Relaxed structures from a DFT study of gaseous Ti(OH); name: hydroxotitanium

They can include metastable forms and fragments. An ion may have rearranged or come apart. Learned potentials proposed many of the starting structures.

The neutral form of Ti(OH) (1 H, 1 O and 1 Ti atoms, quartet), relaxed in ωB97X-D3(BJ):
3
pbc="F F F"
Ti 0.176 0.816 -1.237
O 0.009 -0.389 0.151
H -0.185 -0.427 1.086

The cation of Ti(OH) (1 H, 1 O and 1 Ti atoms, charge +1, triplet), relaxed in ωB97X-D3(BJ):
3
pbc="F F F"
Ti 0.207 0.724 -1.289
O -0.047 -0.122 0.234
H -0.161 -0.602 1.056

The anion of Ti(OH) (1 H, 1 O and 1 Ti atoms, charge -1, triplet), relaxed in ωB97X-D3(BJ):
3
pbc="F F F"
Ti -0.681 0.459 -1.233
O 0.047 0.134 0.503
H 0.634 -0.593 0.73
